Relaxed structures: In0.25Ga0.75As0.75Sb0.25/In0.125Ga0.875As0.6875Sb0.3125 on InP(001)

Each layer is strained to the substrate's lattice, and an alloy is one quasirandom cell.

A superlattice of the two layers (As35Ga41In7Sb13), relaxed in r2SCAN:
96
Lattice="8.3226 0 0 0 8.3226 0 0 0 35.0376" pbc="T T T"
Ga 4.241 8.293 0.551
Ga 4.151 4.197 0.667
Ga 8.318 4.262 0.731
Ga 8.211 8.21 0.715
As 2.1 4.207 2.103
As 6.207 4.202 2.06
Sb 2.136 8.281 2.102
As 6.155 8.277 2.102
Ga 6.144 2.113 3.414
Ga 2.172 2.179 3.515
Ga 6.127 6.201 3.523
Ga 2.189 6.146 3.633
Sb 8.287 2.053 4.925
As 4.189 2.201 4.929
Sb 8.285 6.287 5.041
As 4.193 6.105 5.062
In 4.235 0.037 6.439
Ga 4.189 4.098 6.546
Ga 8.209 0.059 6.587
In 0 4.118 6.733
Sb 2.007 0.085 8.087
As 6.285 0.106 8.091
As 2.224 4.058 8.114
As 6.114 4.059 8.103
Ga 6.227 2.098 9.576
In 6.234 6.234 9.565
Ga 2.103 2.153 9.671
In 2.094 6.157 9.683
As 4.197 2.086 11.022
As 8.292 2.132 11.03
As 4.205 6.24 11.193
As 8.284 6.202 11.208
Ga 4.243 0.043 12.438
Ga 8.232 0.046 12.455
Ga 4.195 4.124 12.472
Ga 8.293 4.121 12.566
Sb 2.1 0.03 13.925
As 6.211 0.03 13.91
As 2.141 4.127 13.876
As 6.188 4.128 13.923
Ga 6.134 2.087 15.34
Ga 2.193 6.126 15.329
Ga 6.145 6.23 15.271
Ga 2.206 2.193 15.404
Sb 8.318 2.177 16.804
Sb 8.317 6.149 16.753
As 4.182 6.23 16.789
As 4.183 2.09 16.877
Ga 4.196 4.199 18.243
Ga 4.16 8.281 18.244
Ga 8.3 4.178 18.441
In 0.025 8.309 18.444
As 2.14 4.196 19.693
As 6.192 4.187 19.749
As 2.243 8.285 19.823
As 6.102 8.291 19.786
Ga 2.213 2.122 21.063
Ga 6.127 2.085 21.082
Ga 2.141 6.193 21.207
Ga 6.192 6.23 21.191
Sb 0.017 2.083 22.513
As 4.162 2.112 22.542
As 4.179 6.212 22.639
As 8.314 6.213 22.558
Ga 4.146 0.042 23.914
Ga 4.229 4.117 23.997
Ga 0.031 8.228 23.987
Ga 8.255 4.223 24.064
Sb 6.225 0.092 25.481
As 6.209 4.068 25.458
Sb 2.114 0.01 25.577
Sb 2.119 4.166 25.557
In 6.113 6.142 27.029
Ga 6.224 2.187 27.08
Ga 2.219 6.237 27.129
Ga 2.088 2.108 27.176
As 8.299 2.196 28.498
As 4.171 2.101 28.572
Sb 0.069 6.157 28.577
As 4.096 6.235 28.677
Ga 4.16 0.017 30.014
Ga 4.13 4.151 30.023
In 8.301 0.124 30.096
Ga 0.016 4.062 30.101
As 6.21 4.148 31.406
As 2.191 0.027 31.517
As 6.11 0.011 31.529
As 2.099 4.125 31.479
Ga 6.114 2.123 32.83
Ga 6.221 6.198 32.844
Ga 2.201 2.083 32.885
Ga 2.088 6.234 32.869
As 4.17 6.206 34.241
As 4.179 2.118 34.329
Sb 8.298 2.077 34.299
As 8.299 6.234 34.258
